Relaxed structures: Pm-3m HfIr3(100) on Fm-3m Cu(100)

4 cells of HfIr3(100) on 9 of Cu(100), with [001] along [011]; the film is strained by −3.6% and −3.6% in the plane and +3.0% along its normal. The learned potential PET-MAD placed the film on the substrate, for up to three pairs of terminations. DFT then relaxed up to 6 Å on each side of the interface, with the rest of the substrate held and the rest of the film rigid, and the same atoms of each slab alone.

The interface (63 Cu, 12 Hf and 36 Ir atoms), relaxed in r2SCAN+rVV10:
111
Lattice="7.5718 0 0 0 7.5718 0 0 0 35.84" pbc="T T F"
Cu 0 2.523 6.551
Cu 2.524 2.523 6.551
Cu 5.048 2.523 6.551
Cu 0 5.047 6.551
Cu 2.524 5.047 6.551
Cu 5.048 5.047 6.551
Cu 0 7.57 6.551
Cu 2.524 7.57 6.551
Cu 5.048 7.57 6.551
Cu 1.261 1.261 8.269
Cu 3.785 1.261 8.269
Cu 6.309 1.261 8.269
Cu 1.261 3.784 8.269
Cu 3.785 3.784 8.269
Cu 6.309 3.784 8.269
Cu 1.261 6.308 8.269
Cu 3.785 6.308 8.269
Cu 6.309 6.308 8.269
Cu 0.001 0.001 10.046
Cu 2.525 0.001 10.046
Cu 5.048 0.001 10.046
Cu 0.001 2.525 10.046
Cu 2.525 2.525 10.046
Cu 5.048 2.525 10.046
Cu 0.001 5.049 10.046
Cu 2.525 5.049 10.046
Cu 5.048 5.049 10.046
Cu 1.262 1.262 11.8
Cu 3.786 1.262 11.8
Cu 6.31 1.262 11.8
Cu 1.262 3.786 11.8
Cu 3.786 3.786 11.8
Cu 6.31 3.786 11.8
Cu 1.262 6.31 11.8
Cu 3.786 6.31 11.8
Cu 6.31 6.31 11.8
Cu 2.522 0.003 13.573
Cu 0.003 2.525 13.583
Cu 2.523 2.522 13.572
Cu 5.045 2.525 13.581
Cu 0.003 5.043 13.583
Cu 2.524 5.046 13.587
Cu 5.049 5.043 13.583
Cu 0.002 7.566 13.581
Cu 5.045 7.567 13.578
Cu 6.305 1.251 15.283
Cu 3.797 3.761 15.342
Cu 1.246 6.325 15.337
Cu 3.804 6.331 15.327
Cu 1.3 1.263 15.375
Cu 3.741 1.266 15.377
Cu 1.255 3.764 15.351
Cu 6.314 3.814 15.376
Cu 6.313 6.263 15.378
Cu 5.067 0.02 17.046
Cu 7.542 0.02 17.048
Cu 5.077 2.481 17.046
Cu 7.533 2.471 17.044
Cu 2.544 5.071 16.953
Cu 4.963 5.031 17.22
Cu 2.517 7.51 17.202
Cu 2.514 2.612 17.26
Cu 0.114 5.023 17.262
Ir 6.278 1.204 19.082
Ir 2.482 1.196 19.344
Ir 0.625 3.121 19.306
Ir 4.339 3.122 19.293
Ir 0.634 6.822 19.286
Ir 4.329 6.818 19.265
Ir 2.473 4.955 19.364
Ir 6.273 4.966 19.354
Ir 4.368 1.186 21.247
Ir 0.596 1.186 21.253
Hf 6.268 3.063 21.282
Ir 0.59 4.972 21.335
Ir 4.372 4.971 21.322
Hf 6.266 6.883 21.256
Hf 2.482 3.089 21.373
Hf 2.483 6.852 21.353
Ir 2.482 1.183 23.343
Ir 6.267 1.183 23.329
Ir 0.58 3.072 23.345
Ir 4.384 3.072 23.343
Ir 6.266 4.974 23.336
Ir 0.58 6.872 23.34
Ir 4.384 6.871 23.338
Ir 2.483 4.973 23.364
Ir 0.589 1.186 25.389
Ir 4.375 1.186 25.389
Hf 2.481 3.079 25.355
Hf 6.267 3.079 25.355
Ir 0.589 4.972 25.389
Ir 4.375 4.972 25.389
Hf 2.481 6.865 25.355
Hf 6.267 6.865 25.355
Ir 2.486 1.183 27.399
Ir 6.272 1.183 27.399
Ir 0.592 3.078 27.399
Ir 4.377 3.078 27.399
Ir 2.486 4.969 27.399
Ir 6.272 4.969 27.399
Ir 0.592 6.864 27.399
Ir 4.377 6.864 27.399
Ir 0.592 1.182 29.37
Ir 4.378 1.182 29.37
Hf 2.484 3.077 29.412
Hf 6.27 3.077 29.412
Ir 0.592 4.967 29.37
Ir 4.378 4.967 29.37
Hf 2.484 6.863 29.412
Hf 6.27 6.863 29.412

The strained slab of Pm-3m HfIr3(100) alone (12 Hf and 36 Ir atoms), relaxed in r2SCAN+rVV10:
48
Lattice="7.5718 0 0 0 7.5718 0 0 0 23.04" pbc="T T F"
Ir 2.482 1.175 6.429
Ir 6.266 1.174 6.428
Ir 0.587 3.066 6.428
Ir 4.374 3.067 6.428
Ir 2.481 4.959 6.428
Ir 6.267 4.961 6.429
Ir 0.588 6.854 6.428
Ir 4.373 6.852 6.428
Ir 0.588 1.175 8.432
Ir 4.373 1.175 8.432
Hf 2.481 3.068 8.445
Hf 6.267 3.067 8.445
Ir 0.588 4.96 8.432
Ir 4.374 4.96 8.432
Hf 2.481 6.853 8.445
Hf 6.267 6.854 8.445
Ir 2.481 1.175 10.465
Ir 6.267 1.175 10.465
Ir 0.588 3.067 10.465
Ir 4.374 3.067 10.465
Ir 2.481 4.96 10.465
Ir 6.267 4.961 10.465
Ir 0.588 6.853 10.465
Ir 4.374 6.853 10.465
Ir 0.588 1.175 12.515
Ir 4.374 1.175 12.515
Hf 2.48 3.068 12.481
Hf 6.266 3.068 12.481
Ir 0.588 4.961 12.515
Ir 4.374 4.961 12.515
Hf 2.48 6.854 12.481
Hf 6.266 6.854 12.481
Ir 2.485 1.172 14.525
Ir 6.271 1.172 14.525
Ir 0.59 3.067 14.524
Ir 4.376 3.067 14.524
Ir 2.485 4.958 14.525
Ir 6.271 4.958 14.525
Ir 0.59 6.853 14.524
Ir 4.376 6.853 14.524
Ir 0.591 1.171 16.496
Ir 4.377 1.171 16.496
Hf 2.483 3.066 16.537
Hf 6.269 3.066 16.537
Ir 0.591 4.956 16.496
Ir 4.377 4.956 16.496
Hf 2.483 6.852 16.537
Hf 6.269 6.852 16.537

The interface (63 Cu, 12 Hf and 36 Ir atoms), relaxed in r2SCAN+rVV10:
111
Lattice="7.5718 0 0 0 7.5718 0 0 0 35.84" pbc="T T F"
Cu 0 2.523 6.504
Cu 2.524 2.523 6.504
Cu 5.048 2.523 6.504
Cu 0 5.047 6.504
Cu 2.524 5.047 6.504
Cu 5.048 5.047 6.504
Cu 0 7.57 6.504
Cu 2.524 7.57 6.504
Cu 5.048 7.57 6.504
Cu 1.261 1.261 8.222
Cu 3.785 1.261 8.222
Cu 6.309 1.261 8.222
Cu 1.261 3.784 8.222
Cu 3.785 3.784 8.222
Cu 6.309 3.784 8.222
Cu 1.261 6.308 8.222
Cu 3.785 6.308 8.222
Cu 6.309 6.308 8.222
Cu 0.001 0.001 10
Cu 2.525 0.001 10
Cu 5.048 0.001 10
Cu 0.001 2.525 10
Cu 2.525 2.525 10
Cu 5.048 2.525 10
Cu 0.001 5.049 10
Cu 2.525 5.049 10
Cu 5.048 5.049 10
Cu 1.262 1.262 11.754
Cu 3.786 1.262 11.754
Cu 6.31 1.262 11.754
Cu 1.262 3.786 11.754
Cu 3.786 3.786 11.754
Cu 6.31 3.786 11.754
Cu 1.262 6.31 11.754
Cu 3.786 6.31 11.754
Cu 6.31 6.31 11.754
Cu 2.524 0.001 13.533
Cu 5.062 0.001 13.524
Cu 7.558 0.001 13.524
Cu 2.523 2.538 13.524
Cu 5.053 2.53 13.528
Cu 7.566 2.529 13.528
Cu 2.523 5.034 13.524
Cu 5.053 5.043 13.527
Cu 7.566 5.043 13.528
Cu 3.815 6.283 15.25
Cu 6.309 1.224 15.342
Cu 1.234 1.289 15.254
Cu 3.812 1.291 15.253
Cu 1.301 3.785 15.342
Cu 3.744 3.787 15.342
Cu 6.308 3.788 15.251
Cu 1.234 6.282 15.251
Cu 6.31 6.352 15.342
Cu 2.526 7.568 16.814
Cu 5.063 2.545 17.028
Cu 7.551 2.543 17.028
Cu 5.064 5.034 17.028
Cu 7.554 5.031 17.028
Cu 0.173 0.002 17.194
Cu 4.877 0.004 17.191
Cu 2.521 2.35 17.196
Cu 2.523 5.217 17.188
Ir 0.656 1.874 19.302
Ir 4.383 1.873 19.301
Hf 6.305 3.796 19.296
Ir 0.657 5.719 19.3
Ir 4.382 5.721 19.299
Hf 2.518 0.012 19.421
Hf 6.307 0.011 19.419
Hf 2.52 3.795 19.419
Ir 6.305 1.915 21.338
Ir 0.615 3.797 21.337
Ir 4.424 3.797 21.336
Ir 6.306 5.678 21.336
Ir 0.624 0.011 21.396
Ir 4.415 0.011 21.396
Ir 2.52 1.906 21.397
Ir 2.52 5.687 21.395
Hf 2.52 0.011 23.415
Hf 6.305 0.011 23.401
Ir 0.624 1.906 23.424
Ir 4.415 1.906 23.424
Hf 2.52 3.797 23.4
Hf 6.305 3.797 23.402
Ir 0.624 5.687 23.423
Ir 4.415 5.687 23.423
Ir 0.626 0.011 25.451
Ir 4.412 0.011 25.451
Ir 2.52 1.904 25.451
Ir 6.306 1.904 25.451
Ir 0.626 3.797 25.451
Ir 4.412 3.797 25.451
Ir 2.52 5.69 25.451
Ir 6.306 5.69 25.451
Hf 2.519 0.012 27.442
Hf 6.304 0.012 27.442
Hf 2.519 3.798 27.442
Hf 6.304 3.798 27.442
Ir 0.626 1.904 27.478
Ir 4.412 1.904 27.478
Ir 0.626 5.69 27.478
Ir 4.412 5.69 27.478
Ir 0.627 0.009 29.428
Ir 4.412 0.009 29.428
Ir 2.52 1.904 29.427
Ir 6.306 1.904 29.427
Ir 0.627 3.794 29.428
Ir 4.412 3.794 29.428
Ir 2.52 5.689 29.427
Ir 6.306 5.689 29.427

The strained slab of Pm-3m HfIr3(100) alone (12 Hf and 36 Ir atoms), relaxed in r2SCAN+rVV10:
48
Lattice="7.5718 0 0 0 7.5718 0 0 0 23.04" pbc="T T F"
Hf 2.518 0.014 6.492
Hf 6.304 0.014 6.492
Ir 0.625 1.907 6.48
Ir 4.411 1.907 6.48
Hf 2.518 3.8 6.492
Hf 6.304 3.8 6.492
Ir 0.625 5.693 6.48
Ir 4.411 5.693 6.48
Ir 0.625 0.014 8.492
Ir 4.411 0.014 8.492
Ir 2.518 1.907 8.492
Ir 6.304 1.907 8.492
Ir 0.625 3.8 8.492
Ir 4.411 3.8 8.492
Ir 2.518 5.693 8.492
Ir 6.304 5.693 8.492
Hf 2.518 0.014 10.533
Hf 6.304 0.014 10.533
Ir 0.625 1.907 10.524
Ir 4.411 1.907 10.524
Hf 2.518 3.8 10.533
Hf 6.304 3.8 10.533
Ir 0.625 5.693 10.524
Ir 4.411 5.693 10.524
Ir 0.625 0.014 12.56
Ir 4.411 0.014 12.56
Ir 2.518 1.907 12.561
Ir 6.304 1.907 12.561
Ir 0.625 3.8 12.56
Ir 4.411 3.8 12.56
Ir 2.518 5.693 12.561
Ir 6.304 5.693 12.561
Hf 2.517 0.015 14.552
Hf 6.303 0.015 14.552
Ir 0.624 1.908 14.587
Ir 4.41 1.908 14.587
Hf 2.517 3.801 14.552
Hf 6.303 3.801 14.552
Ir 0.624 5.693 14.587
Ir 4.41 5.693 14.587
Ir 0.625 0.012 16.537
Ir 4.411 0.012 16.537
Ir 2.518 1.907 16.536
Ir 6.304 1.907 16.536
Ir 0.625 3.798 16.537
Ir 4.411 3.798 16.537
Ir 2.518 5.693 16.536
Ir 6.304 5.693 16.536
